Relaxed structures from a DFT study of C on Ga's site at the As core of the 30° Shockley partial in GaAs (F-43m)

They can include metastable forms and reference structures, such as a clean host or a free molecule. Learned potentials proposed many of the starting structures, and made any amorphous part.

The defect in the dipole's cell (As288CGa287, net moment 1 μB), relaxed in r2SCAN:
576
Lattice="21.4436 -19.6645 0.9696 20.3312 19.6645 -0.8532 0 0 16.0337" pbc="T T T"
As 12.497 9.397 -0.363
Ga 28.721 10.204 -0.284
As 17.195 6.129 -0.186
As 24.15 6.122 -0.152
Ga 19.518 6.941 -0.153
Ga 26.455 6.936 -0.206
As 19.495 9.395 -0.163
As 26.423 9.388 -0.204
Ga 14.832 10.21 -0.234
Ga 21.813 10.21 -0.156
As 14.861 12.672 -0.205
Ga 24.216 3.669 -0.1
As 21.819 12.664 -0.117
Ga 17.194 13.487 -0.129
Ga 24.131 13.482 -0.141
As 24.143 15.933 -0.051
Ga 15.193 0.412 0.032
As 17.262 15.943 -0.042
Ga 19.595 16.778 -0.012
As 12.93 -0.448 0.128
Ga 12.864 -2.897 0.176
Ga 26.86 -2.86 0.232
Ga 10.654 -6.242 0.383
As 10.512 -3.771 0.373
As 31.646 -3.587 0.393
Ga 31.626 -6.07 0.493
As 8.372 -7.028 0.627
Ga 6.093 -2.878 0.799
Ga 34.004 -2.808 0.862
As 6.106 -0.417 0.924
Ga 3.872 0.454 0.992
As 41.225 -0.422 1.109
Ga 38.934 0.412 1.164
As 4.216 2.889 1.21
As 34.163 -0.365 1.28
Ga 6.591 3.656 1.269
As 6.641 6.121 1.365
Ga 34.487 3.752 1.501
As 34.524 6.196 1.526
Ga 8.984 6.916 1.551
Ga 11.331 10.248 1.614
As 11.427 2.811 1.693
As 32.189 2.996 1.673
As 13.691 6.128 1.72
Ga 29.911 6.998 1.672
As 29.891 9.438 1.697
Ga 13.745 3.673 1.799
Ga 27.679 3.68 1.848
As 27.622 6.138 1.79
Ga 16.02 6.944 1.804
As 16.005 9.401 1.784
As 22.961 9.387 1.847
Ga 18.332 10.213 1.839
Ga 25.271 10.199 1.813
As 9.547 -0.622 1.863
As 18.426 2.852 1.904
As 25.381 2.856 1.907
Ga 20.741 3.667 1.916
As 20.678 6.12 1.861
Ga 22.991 6.934 1.854
As 18.348 12.67 1.878
As 25.257 12.651 1.852
Ga 20.669 13.488 1.9
As 23.217 -0.421 2.04
As 30.043 -0.409 1.953
Ga 25.518 0.402 2.004
As 20.715 15.944 1.99
Ga 23.027 16.78 1.985
As 16.255 -0.417 2.092
Ga 11.74 0.4 2.078
Ga 18.561 0.402 2.054
As 18.73 -16.788 2.207
Ga 21.041 -15.956 2.176
As 21.106 -13.502 2.247
Ga 21.098 -6.139 2.244
As 14.018 -3.697 2.216
As 21.036 -3.686 2.173
Ga 16.342 -2.871 2.163
Ga 23.351 -2.872 2.181
Ga 16.497 -12.667 2.303
Ga 23.426 -12.684 2.259
As 16.5 -10.217 2.319
As 23.451 -10.228 2.282
Ga 18.809 -9.404 2.278
Ga 25.777 -9.418 2.327
As 18.786 -6.952 2.255
As 25.77 -6.961 2.299
Ga 14.136 -6.147 2.315
As 28.054 -3.681 2.279
Ga 30.375 -2.822 2.319
Ga 11.858 -9.39 2.428
As 11.82 -6.924 2.423
Ga 28.095 -6.138 2.373
Ga 32.17 0.655 2.376
As 30.453 -10.269 2.479
As 32.797 -6.939 2.533
Ga 9.523 -2.996 2.498
Ga 7.222 -6.199 2.647
As 7.229 -3.757 2.737
Ga 35.14 -6.152 2.757
As 35.197 -3.693 2.844
Ga 7.466 0.42 2.804
Ga 37.554 -2.889 2.942
As 2.819 -0.42 3.003
Ga 0.537 0.423 3.051
As 37.791 -0.435 3.152
Ga 35.507 0.368 3.245
As 7.793 2.83 3.281
As 35.615 2.859 3.455
Ga 33.373 7.009 3.542
Ga 10.17 3.588 3.619
As 10.165 6.071 3.595
As 12.498 9.405 3.648
Ga 31.084 3.848 3.688
As 31.05 6.264 3.679
Ga 12.495 6.931 3.699
Ga 28.735 10.222 3.724
As 14.928 2.854 3.844
As 28.841 2.862 3.84
As 17.191 6.125 3.825
Ga 26.464 6.945 3.802
As 19.492 9.393 3.847
As 26.432 9.397 3.804
Ga 14.832 10.22 3.777
As 14.853 12.683 3.807
As 21.914 2.851 3.929
Ga 17.254 3.671 3.891
Ga 24.218 3.668 3.906
As 24.158 6.122 3.855
Ga 19.513 6.937 3.858
Ga 21.809 10.208 3.856
As 21.817 12.665 3.895
Ga 17.186 13.489 3.886
Ga 24.127 13.486 3.875
As 19.757 -0.419 4.048
Ga 22.054 0.399 4.033
Ga 28.913 0.38 3.977
As 17.24 15.945 3.982
As 24.169 15.945 3.962
Ga 19.568 16.777 4.011
As 26.626 -0.423 4.052
Ga 15.055 0.41 4.076
As 22.181 -16.78 4.176
Ga 17.577 -15.963 4.228
Ga 24.509 -15.948 4.191
As 17.541 -3.687 4.167
As 24.529 -3.694 4.209
Ga 19.853 -2.871 4.155
Ga 26.848 -2.868 4.247
As 12.732 -0.434 4.185
As 17.639 -13.504 4.29
As 24.583 -13.495 4.268
Ga 19.949 -12.683 4.258
Ga 26.92 -12.695 4.328
As 19.965 -10.226 4.28
As 26.954 -10.231 4.345
Ga 15.342 -9.406 4.329
Ga 22.281 -9.411 4.281
As 15.313 -6.956 4.304
As 22.265 -6.956 4.258
Ga 17.619 -6.138 4.253
Ga 24.587 -6.148 4.286
Ga 12.937 -2.883 4.265
As 13.035 -10.213 4.401
As 29.302 -6.937 4.404
As 31.665 -3.585 4.399
Ga 29.288 -9.412 4.455
Ga 10.671 -6.147 4.473
Ga 31.633 -6.068 4.499
As 10.647 -3.675 4.525
As 8.385 -6.995 4.62
Ga 6.148 -2.901 4.78
Ga 34.048 -2.845 4.857
As 6.391 -0.438 4.861
Ga 32.255 0.651 4.86
Ga 4.074 0.422 4.965
As 41.149 -0.423 5.145
Ga 38.862 0.416 5.211
As 4.244 2.879 5.211
As 34.38 -0.43 5.276
Ga 6.592 3.682 5.275
As 6.647 6.141 5.369
Ga 34.508 3.761 5.477
As 34.529 6.205 5.528
As 32.227 2.977 5.637
Ga 8.989 6.931 5.559
Ga 11.333 10.257 5.625
As 11.386 2.785 5.716
As 13.68 6.114 5.733
Ga 29.902 7.006 5.71
As 29.891 9.442 5.716
Ga 13.724 3.651 5.814
Ga 27.669 3.682 5.827
As 27.616 6.138 5.8
Ga 16.012 6.937 5.813
As 16.002 9.395 5.791
Ga 18.329 10.208 5.849
Ga 25.271 10.197 5.821
As 30.242 -0.351 5.946
As 18.439 2.857 5.912
As 25.373 2.854 5.917
Ga 20.75 3.67 5.924
As 20.683 6.123 5.868
Ga 22.996 6.934 5.859
As 22.963 9.386 5.855
As 25.261 12.647 5.862
As 18.348 12.665 5.886
Ga 20.667 13.487 5.909
As 16.304 -0.422 6.045
Ga 18.593 0.408 6.03
Ga 25.479 0.399 6.042
As 20.722 15.943 5.994
Ga 23.034 16.783 5.987
As 23.188 -0.425 6.066
As 18.713 -16.784 6.22
Ga 21.029 -15.952 6.19
As 14.127 -3.712 6.24
As 21.027 -3.687 6.178
Ga 16.414 -2.875 6.182
Ga 23.342 -2.876 6.189
As 21.1 -13.497 6.258
Ga 16.502 -12.664 6.307
Ga 23.42 -12.674 6.271
As 16.5 -10.215 6.326
As 23.45 -10.219 6.292
Ga 18.808 -9.402 6.286
Ga 25.779 -9.41 6.337
As 18.782 -6.95 6.262
As 25.777 -6.951 6.307
Ga 14.163 -6.164 6.32
Ga 21.094 -6.139 6.252
As 28.075 -3.662 6.284
Ga 30.403 -2.785 6.316
Ga 11.624 0.381 6.262
Ga 11.88 -9.448 6.426
As 11.871 -7.012 6.411
Ga 28.106 -6.124 6.38
As 30.455 -10.258 6.488
As 32.796 -6.932 6.546
Ga 9.519 -3.003 6.631
Ga 7.232 -6.214 6.653
Ga 35.137 -6.146 6.78
As 7.227 -3.775 6.753
As 35.185 -3.687 6.884
As 2.867 -0.414 6.942
Ga 37.539 -2.877 6.971
Ga 0.579 0.424 7.008
Ga 7.349 0.436 6.973
As 37.705 -0.415 7.211
As 9.516 -0.613 7.255
Ga 35.409 0.449 7.336
As 7.758 2.855 7.297
As 35.597 2.909 7.476
Ga 10.15 3.605 7.634
As 10.158 6.083 7.604
Ga 33.372 6.995 7.559
Ga 31.084 3.731 7.675
As 31.069 6.184 7.678
Ga 12.492 6.935 7.707
As 12.5 9.408 7.656
Ga 28.728 10.228 7.734
As 14.95 2.852 7.846
As 28.812 2.885 7.839
As 17.199 6.134 7.832
Ga 26.459 6.938 7.814
As 26.431 9.39 7.812
Ga 14.836 10.217 7.786
As 14.864 12.678 7.815
Ga 28.998 0.44 7.911
As 21.913 2.851 7.943
Ga 17.262 3.683 7.895
Ga 24.218 3.67 7.918
As 24.153 6.123 7.866
Ga 19.52 6.943 7.866
As 19.494 9.396 7.856
Ga 21.811 10.209 7.865
As 21.815 12.664 7.905
Ga 17.198 13.49 7.894
Ga 24.125 13.48 7.882
As 26.697 -0.411 8.029
As 17.272 15.946 7.987
As 24.157 15.934 7.97
Ga 19.609 16.778 8.028
As 12.973 -0.463 8.138
As 19.725 -0.417 8.07
Ga 15.215 0.412 8.054
Ga 22.025 0.399 8.055
As 22.189 -16.78 8.176
Ga 17.577 -15.955 8.246
Ga 24.517 -15.951 8.189
As 17.568 -3.688 8.199
As 24.534 -3.687 8.215
Ga 19.868 -2.869 8.175
Ga 26.856 -2.86 8.247
As 17.635 -13.497 8.303
As 24.587 -13.497 8.269
Ga 19.947 -12.679 8.27
Ga 26.921 -12.693 8.336
As 19.965 -10.222 8.289
Ga 15.34 -9.416 8.341
Ga 22.282 -9.407 8.292
As 15.321 -6.967 8.321
As 22.267 -6.952 8.266
Ga 17.622 -6.141 8.268
Ga 24.59 -6.143 8.294
Ga 13 -2.928 8.262
As 13.031 -10.223 8.432
As 26.953 -10.23 8.355
As 29.297 -6.938 8.415
As 31.646 -3.586 8.411
Ga 29.287 -9.412 8.466
Ga 10.743 -6.308 8.463
Ga 31.627 -6.068 8.511
As 10.777 -3.903 8.461
As 8.402 -7.004 8.625
Ga 6.12 -2.9 8.783
Ga 34.004 -2.806 8.88
As 6.148 -0.426 8.905
Ga 3.91 0.445 9.005
As 41.226 -0.422 9.133
Ga 38.935 0.413 9.186
As 4.22 2.888 9.226
As 34.163 -0.363 9.298
Ga 6.58 3.689 9.29
As 6.639 6.144 9.388
Ga 34.487 3.752 9.521
As 34.524 6.195 9.548
Ga 8.986 6.924 9.575
Ga 11.332 10.252 9.635
As 11.429 2.806 9.696
As 32.189 2.996 9.691
As 13.693 6.13 9.736
Ga 29.909 7.004 9.69
As 29.896 9.444 9.715
As 9.6 -0.66 9.778
Ga 13.743 3.673 9.809
As 27.623 6.139 9.81
Ga 16.021 6.947 9.821
As 16.009 9.404 9.803
Ga 25.279 10.208 9.826
As 18.432 2.857 9.923
As 25.382 2.857 9.926
Ga 20.745 3.672 9.935
Ga 27.679 3.681 9.867
As 20.683 6.125 9.879
Ga 22.995 6.94 9.871
As 22.969 9.393 9.864
Ga 18.336 10.217 9.859
As 18.356 12.674 9.9
As 25.278 12.659 9.863
Ga 20.679 13.493 9.925
As 30.042 -0.409 9.97
Ga 25.518 0.402 10.022
As 20.761 15.948 10.025
Ga 23.096 16.775 10.03
As 16.283 -0.42 10.11
As 23.217 -0.421 10.059
Ga 11.764 0.39 10.069
Ga 18.577 0.408 10.074
As 18.729 -16.786 10.225
Ga 21.041 -15.955 10.196
As 21.038 -3.684 10.195
Ga 16.418 -2.873 10.203
Ga 23.352 -2.872 10.2
As 21.105 -13.5 10.265
Ga 16.496 -12.665 10.323
Ga 23.425 -12.683 10.279
As 16.499 -10.216 10.34
As 23.448 -10.227 10.301
Ga 18.808 -9.403 10.297
Ga 25.776 -9.419 10.349
As 18.786 -6.951 10.276
As 25.767 -6.961 10.318
Ga 14.163 -6.167 10.331
Ga 21.098 -6.137 10.263
As 14.14 -3.72 10.267
As 28.05 -3.681 10.296
Ga 30.372 -2.822 10.335
Ga 28.093 -6.137 10.391
Ga 32.169 0.656 10.393
As 30.453 -10.263 10.5
Ga 11.881 -9.434 10.468
As 11.872 -6.998 10.485
Ga 9.66 -3.058 10.454
As 32.798 -6.936 10.552
Ga 7.248 -6.19 10.651
As 7.319 -3.751 10.705
Ga 35.14 -6.15 10.777
Ga 7.535 0.41 10.766
As 35.197 -3.692 10.863
Ga 37.554 -2.889 10.963
As 2.841 -0.422 11.015
Ga 0.553 0.42 11.066
As 37.789 -0.435 11.17
Ga 35.506 0.369 11.264
As 7.799 2.823 11.276
As 35.615 2.859 11.475
Ga 10.168 3.568 11.626
As 10.168 6.057 11.612
Ga 33.377 7 11.574
Ga 31.083 3.849 11.705
As 31.05 6.265 11.695
Ga 12.493 6.923 11.715
As 12.498 9.399 11.666
Ga 28.746 10.25 11.74
As 17.192 6.125 11.841
Ga 26.469 6.959 11.82
As 26.445 9.414 11.819
Ga 14.83 10.218 11.794
As 14.853 12.681 11.825
As 14.922 2.843 11.854
As 21.918 2.856 11.947
As 28.841 2.862 11.858
Ga 17.249 3.67 11.908
Ga 24.221 3.675 11.925
As 24.164 6.131 11.872
Ga 19.516 6.943 11.876
As 19.502 9.399 11.865
Ga 21.823 10.22 11.874
As 21.845 12.679 11.915
Ga 17.187 13.488 11.904
Ga 24.164 13.504 11.889
Ga 28.912 0.38 11.994
As 17.247 15.944 11.998
As 24.305 15.959 12.007
Ga 19.578 16.774 12.024
As 19.762 -0.417 12.072
As 26.626 -0.423 12.07
Ga 15.059 0.398 12.083
Ga 22.058 0.403 12.054
As 22.188 -16.782 12.194
Ga 17.577 -15.961 12.247
Ga 24.517 -15.952 12.209
As 17.567 -3.688 12.218
As 24.528 -3.693 12.23
Ga 12.878 -2.964 12.222
Ga 19.87 -2.869 12.191
As 12.754 -0.492 12.153
As 17.638 -13.503 12.31
As 24.585 -13.499 12.287
Ga 19.947 -12.681 12.277
As 19.963 -10.225 12.299
Ga 22.28 -9.41 12.3
As 15.319 -6.957 12.34
As 22.264 -6.955 12.277
Ga 17.623 -6.14 12.281
Ga 24.585 -6.147 12.306
Ga 26.847 -2.868 12.265
Ga 26.922 -12.699 12.359
As 13.045 -10.228 12.448
As 26.954 -10.234 12.369
Ga 15.346 -9.404 12.356
As 29.3 -6.937 12.422
Ga 10.702 -6.031 12.444
As 31.661 -3.585 12.415
Ga 29.287 -9.412 12.476
Ga 31.631 -6.068 12.517
As 8.432 -6.963 12.623
As 10.593 -3.595 12.609
Ga 6.333 -2.871 12.79
As 6.428 -0.417 12.841
Ga 34.043 -2.845 12.872
Ga 32.254 0.651 12.877
Ga 4.091 0.418 12.974
As 41.154 -0.425 13.157
Ga 38.866 0.416 13.225
As 4.257 2.871 13.228
As 34.378 -0.431 13.293
Ga 6.617 3.639 13.299
As 6.656 6.109 13.393
Ga 34.509 3.758 13.499
As 34.532 6.2 13.556
Ga 8.99 6.918 13.575
Ga 11.331 10.251 13.64
As 11.343 2.689 13.732
As 32.227 2.977 13.654
As 13.662 6.077 13.747
Ga 29.904 7.01 13.725
As 29.892 9.448 13.73
Ga 13.695 3.6 13.826
Ga 27.67 3.685 13.844
As 27.618 6.142 13.816
Ga 15.999 6.917 13.828
As 15.996 9.382 13.807
Ga 25.305 10.243 13.835
As 18.439 2.859 13.927
As 25.375 2.856 13.934
Ga 20.752 3.677 13.94
As 20.692 6.133 13.884
Ga 23.007 6.954 13.875
As 22.989 9.415 13.871
Ga 18.326 10.202 13.864
As 18.351 12.661 13.9
As 25.328 12.716 13.878
Ga 20.673 13.486 13.92
As 30.242 -0.352 13.963
Ga 18.587 0.408 14.049
As 20.74 15.943 14.001
Ga 23.061 16.781 13.982
As 16.293 -0.423 14.063
As 23.19 -0.424 14.086
Ga 25.481 0.401 14.06
As 18.716 -16.785 14.237
Ga 21.032 -15.955 14.205
As 14.083 -3.702 14.244
As 21.033 -3.687 14.21
Ga 16.382 -2.876 14.207
Ga 23.346 -2.874 14.213
Ga 11.622 0.246 14.219
As 21.101 -13.499 14.274
Ga 16.502 -12.663 14.329
Ga 23.421 -12.676 14.287
As 23.45 -10.221 14.308
Ga 18.81 -9.402 14.309
As 18.784 -6.951 14.288
As 25.777 -6.952 14.325
Ga 14.148 -6.148 14.347
Ga 21.096 -6.139 14.275
As 28.076 -3.662 14.301
Ga 30.402 -2.785 14.334
As 16.502 -10.214 14.352
Ga 11.871 -9.413 14.448
Ga 25.779 -9.411 14.357
As 11.844 -6.968 14.41
Ga 28.106 -6.124 14.397
As 30.454 -10.268 14.505
As 32.794 -6.937 14.562
Ga 7.332 -6.152 14.669
Ga 35.134 -6.149 14.795
As 35.181 -3.689 14.897
As 7.453 -3.643 14.881
As 2.873 -0.416 14.949
Ga 37.533 -2.878 14.98
Ga 7.336 0.343 15.005
Ga 0.581 0.422 15.018
As 37.706 -0.418 15.224
C 9.219 -2.858 15.252
As 7.786 2.774 15.323
As 9.423 -0.914 15.368
Ga 35.41 0.446 15.352
As 35.599 2.904 15.494
As 10.158 6.059 15.617
Ga 33.368 7.006 15.577
Ga 10.157 3.575 15.653
Ga 31.085 3.731 15.691
As 31.069 6.185 15.693
Ga 12.488 6.921 15.721
Ga 28.999 0.44 15.928
As 14.939 2.848 15.864
As 28.813 2.886 15.855
Ga 17.257 3.678 15.909
As 26.699 -0.411 16.046
As 21.911 2.85 15.958
As 19.718 -0.417 16.087
Ga 22.021 0.397 16.072
As 22.193 -16.783 16.191
Ga 24.521 -15.953 16.202
As 17.543 -3.685 16.22
As 24.539 -3.686 16.234
Ga 19.852 -2.868 16.197
Ga 17.578 -15.957 16.262
As 17.638 -13.5 16.32
As 24.588 -13.499 16.283
Ga 19.948 -12.681 16.287
As 19.968 -10.225 16.307
Ga 22.284 -9.408 16.309
As 15.306 -6.955 16.345
As 22.271 -6.954 16.284
Ga 17.612 -6.139 16.288
Ga 24.592 -6.142 16.312
Ga 26.926 -12.705 16.351
As 13.023 -10.204 16.447
As 26.955 -10.239 16.371
Ga 15.335 -9.406 16.362
As 29.297 -6.941 16.431
Ga 29.287 -9.416 16.481
